Relaxed crystal structures

PtInS4 (R-3m), relaxed in r2SCAN+rVV10:
{"group": "R-3m", "cell": {"a": 3.594, "c": 32.748}, "sites": [["Pt", "3a", 0, 0, 0], ["In", "3b", 0, 0, 0.5], ["S", "6c", 0, 0, 0.1194], ["S", "6c", 0, 0, 0.3701]]}

PtInS4 (P-1), relaxed in r2SCAN+rVV10:
{"group": "P-1", "cell": {"a": 6.215, "b": 6.218, "c": 9.253, "alpha": 85.92, "beta": 81.32, "gamma": 119.63}, "sites": [["Pt", "2i", 0.3329, 0.6675, -0.0007], ["In", "2i", 0.9145, 0.9314, 0.2224], ["S", "2i", 0.3318, 0.9556, 0.1548], ["S", "2i", 0.945, 0.3435, 0.1546], ["S", "2i", 0.554, 0.5672, 0.1542], ["S", "2i", 0.8227, 0.8508, 0.4918]]}

PtInS4 (P-3m1), relaxed in r2SCAN+rVV10:
{"group": "P-3m1", "cell": {"a": 3.691, "c": 20.681}, "sites": [["S", "2c", 0, 0, 0.05], ["In", "2d", "1/3", "2/3", 0.1292], ["S", "2d", "2/3", "1/3", 0.1921], ["S", "2d", "1/3", "2/3", 0.3296], ["Pt", "2c", 0, 0, 0.3856], ["S", "2d", "2/3", "1/3", 0.4411]]}

PtInS4 (C2/m), relaxed in r2SCAN+rVV10:
{"group": "C2/m", "cell": {"a": 10.84, "b": 3.67, "c": 12.757, "beta": 88.88}, "sites": [["In", "4i", 0.3318, 0, 0.8447], ["Pt", "4i", 0.7758, 0, 0.6154], ["S", "4i", 0.909, 0, 0.9741], ["S", "4i", 0.6845, 0, 0.7897], ["S", "4i", 0.4108, 0, 0.6578], ["S", "4i", 0.1497, 0, 0.5605]]}

InS2 (C2/m), no spin, relaxed in r2SCAN+rVV10:
{"group": "C2/m", "cell": {"a": 6.454, "b": 4.028, "c": 10.555, "beta": 86.7}, "sites": [["S", "4i", 0.046, 0, 0.0923], ["In", "4i", 0.6973, 0, 0.2453], ["S", "4i", 0.3389, 0, 0.3581]]}

PtInS4 (P-1), relaxed in r2SCAN+rVV10:
{"group": "P-1", "cell": {"a": 6.889, "b": 7.012, "c": 37.786, "alpha": 92.23, "beta": 89.19, "gamma": 120.59}, "sites": [["Pt", "1a", 0, 0, 0], ["Pt", "1d", 0.5, 0, 0], ["Pt", "1c", 0, 0.5, 0], ["Pt", "1e", 0.5, 0.5, 0], ["S", "2i", 0.1653, 0.3397, 0.0338], ["S", "2i", 0.6653, 0.3397, 0.0338], ["S", "2i", 0.1652, 0.8397, 0.0338], ["S", "2i", 0.6653, 0.8398, 0.0338], ["S", "2i", 0.3265, 0.1857, 0.1098], ["S", "2i", 0.827, 0.1869, 0.1098], ["S", "2i", 0.3264, 0.6863, 0.1098], ["S", "2i", 0.8258, 0.6863, 0.1098], ["Pt", "2i", -0.0083, 0.026, 0.1434], ["Pt", "2i", 0.4922, 0.0261, 0.1435], ["Pt", "2i", -0.0084, 0.5264, 0.1435], ["Pt", "2i", 0.4913, 0.5255, 0.1435], ["S", "2i", 0.1555, 0.366, 0.1774], ["S", "2i", 0.657, 0.3657, 0.1777], ["S", "2i", 0.1586, 0.8672, 0.1774], ["S", "2i", 0.6569, 0.864, 0.1774], ["S", "2i", 0.6567, 0.0459, 0.2649], ["S", "2i", 0.9891, 0.7102, 0.2648], ["S", "2i", 0.3246, 0.378, 0.2649], ["In", "2i", 0.3246, 0.0587, 0.2952], ["In", "2i", 0.9915, 0.3922, 0.2952], ["In", "2i", 0.6581, 0.7255, 0.2951], ["S", "2i", 0.9931, 0.0545, 0.3369], ["S", "2i", 0.3265, 0.7212, 0.3369], ["S", "2i", 0.6598, 0.388, 0.3371], ["S", "2i", -0.0046, -0.0199, 0.3892], ["S", "2i", 0.3285, 0.6466, 0.3892], ["S", "2i", 0.662, 0.3134, 0.3895], ["In", "2i", 0.6637, -0.0241, 0.4311], ["In", "2i", -0.003, 0.6423, 0.4312], ["In", "2i", 0.3306, 0.3091, 0.4312], ["S", "2i", 0.3316, -0.0104, 0.4612], ["S", "2i", -0.0015, 0.323, 0.4612], ["S", "2i", 0.665, 0.6568, 0.4612]]}

PtInS4 (P-3), relaxed in r2SCAN+rVV10:
{"group": "P-3", "cell": {"a": 6.942, "c": 39.356}, "sites": [["Pt", "1a", 0, 0, 0], ["Pt", "3e", 0.5, 0, 0], ["S", "6g", 0.1666, 0.3333, 0.0323], ["S", "2d", "2/3", "1/3", 0.0323], ["S", "6g", 0.3333, 0.1673, 0.1047], ["S", "2d", "1/3", "2/3", 0.1048], ["Pt", "2c", 0, 0, 0.1369], ["Pt", "6g", 0.4996, 0.0001, 0.1369], ["S", "6g", 0.1684, 0.3336, 0.1694], ["S", "2d", "2/3", "1/3", 0.1696], ["S", "6g", 0.3356, 0.0021, 0.2532], ["In", "2c", 0, 0, 0.2819], ["In", "2d", "1/3", "2/3", 0.2819], ["In", "2d", "2/3", "1/3", 0.2826], ["S", "6g", 0.6672, -0.0012, 0.3222], ["In", "6g", 0.6672, -0.0006, 0.383], ["S", "6g", 0.3358, 0.0011, 0.4097], ["S", "6g", 0.6995, 0.9194, 0.4888]]}

In2S3 (P-3m1), no spin, relaxed in r2SCAN+rVV10:
{"group": "P-3m1", "cell": {"a": 3.877, "c": 18.659}, "sites": [["S", "2d", "1/3", "2/3", 0.0791], ["In", "2c", 0, 0, 0.1432], ["S", "2d", "2/3", "1/3", 0.2301], ["In", "2d", "2/3", "1/3", 0.3578], ["S", "2d", "1/3", "2/3", 0.4186]]}

PtInS4 (P2/m), relaxed in r2SCAN+rVV10:
{"group": "P2/m", "cell": {"a": 5.43, "b": 3.686, "c": 12.234, "beta": 92.99}, "sites": [["In", "1a", 0, 0, 0], ["In", "1g", 0.5, 0, 0.5], ["Pt", "2n", 0.0744, 0.5, 0.2592], ["S", "2n", 0.2806, 0.5, 0.0933], ["S", "2m", 0.8276, 0, 0.1945], ["S", "2m", 0.3376, 0, 0.3098], ["S", "2n", 0.8622, 0.5, 0.4368]]}

PtInS4 (P3), relaxed in r2SCAN+rVV10:
{"group": "P3", "cell": {"a": 6.947, "c": 38.862}, "sites": [["Pt", "1a", 0, 0, 0], ["Pt", "3d", 0.5, 0, 0], ["S", "3d", 0.1666, 0.3334, 0.0327], ["S", "1c", "2/3", "1/3", 0.0327], ["S", "3d", 0.3333, 0.1673, 0.1058], ["S", "1b", "1/3", "2/3", 0.1058], ["Pt", "1a", 0, 0, 0.1384], ["Pt", "3d", 0.4996, 0.0001, 0.1384], ["S", "3d", 0.1684, 0.3336, 0.1712], ["S", "1c", "2/3", "1/3", 0.1715], ["S", "3d", 0.3353, 0.002, 0.2562], ["In", "1a", 0, 0, 0.2851], ["In", "1b", "1/3", "2/3", 0.2851], ["In", "1c", "2/3", "1/3", 0.2858], ["S", "3d", 0.6666, -0.0008, 0.3259], ["In", "3d", 0.6667, -0.0003, 0.3875], ["S", "3d", 0.3336, 0.0003, 0.4144], ["S", "3d", 0.6662, -0.0003, 0.4905], ["In", "3d", 0.3331, 0.0003, 0.5173], ["S", "3d", 0.3319, 0.001, 0.5788], ["In", "1a", 0, 0, 0.6211], ["In", "1b", "1/3", "2/3", 0.6182], ["In", "1c", "2/3", "1/3", 0.619], ["S", "3d", 0.6617, -0.0021, 0.6486], ["S", "3d", 0.3033, 0.0914, 0.7278], ["S", "3d", 0.6963, 0.9072, 0.7504], ["S", "3d", 0.3358, 0.1664, 0.8286], ["S", "1b", "1/3", "2/3", 0.8287], ["Pt", "1a", 0, 0, 0.8611], ["Pt", "3d", 0.5005, 0.0002, 0.8617], ["S", "3d", 0.1653, 0.3318, 0.8941], ["S", "1c", "2/3", "1/3", 0.8942], ["S", "3d", 0.3333, 0.1667, 0.9673], ["S", "1b", "1/3", "2/3", 0.9673]]}

PtInS4 (P21/m), relaxed in r2SCAN+rVV10:
{"group": "P2_1/m", "cell": {"a": 6.519, "b": 3.645, "c": 21.905, "beta": 92.69}, "sites": [["Pt", "2e", 0.078, 0.25, 0.4359], ["Pt", "2e", 0.9072, 0.25, 0.7219], ["In", "2e", 0.2436, 0.25, 0.0028], ["In", "2e", 0.8857, 0.25, 0.1532], ["S", "2e", 0.154, 0.25, 0.5439], ["S", "2e", 0.2217, 0.25, 0.2183], ["S", "2e", 0.2358, 0.25, 0.7806], ["S", "2e", 0.5975, 0.25, 0.663], ["S", "2e", 0.6047, 0.25, 0.0646], ["S", "2e", 0.6901, 0.25, 0.5769], ["S", "2e", 0.9161, 0.25, 0.9284], ["S", "2e", 0.9515, 0.25, 0.3339]]}

Pt2S5 (P21/m), no spin, relaxed in r2SCAN+rVV10:
{"group": "P2_1/m", "cell": {"a": 6.495, "b": 3.539, "c": 12.625, "beta": 95.29}, "sites": [["Pt", "2e", 0.0781, 0.25, 0.8895], ["Pt", "2e", 0.905, 0.25, 0.3851], ["S", "2e", 0.1592, 0.25, 0.0783], ["S", "2e", 0.6838, 0.25, 0.1281], ["S", "2e", 0.9475, 0.25, 0.7088], ["S", "2e", 0.5937, 0.25, 0.2761], ["S", "2e", 0.2122, 0.25, 0.508]]}
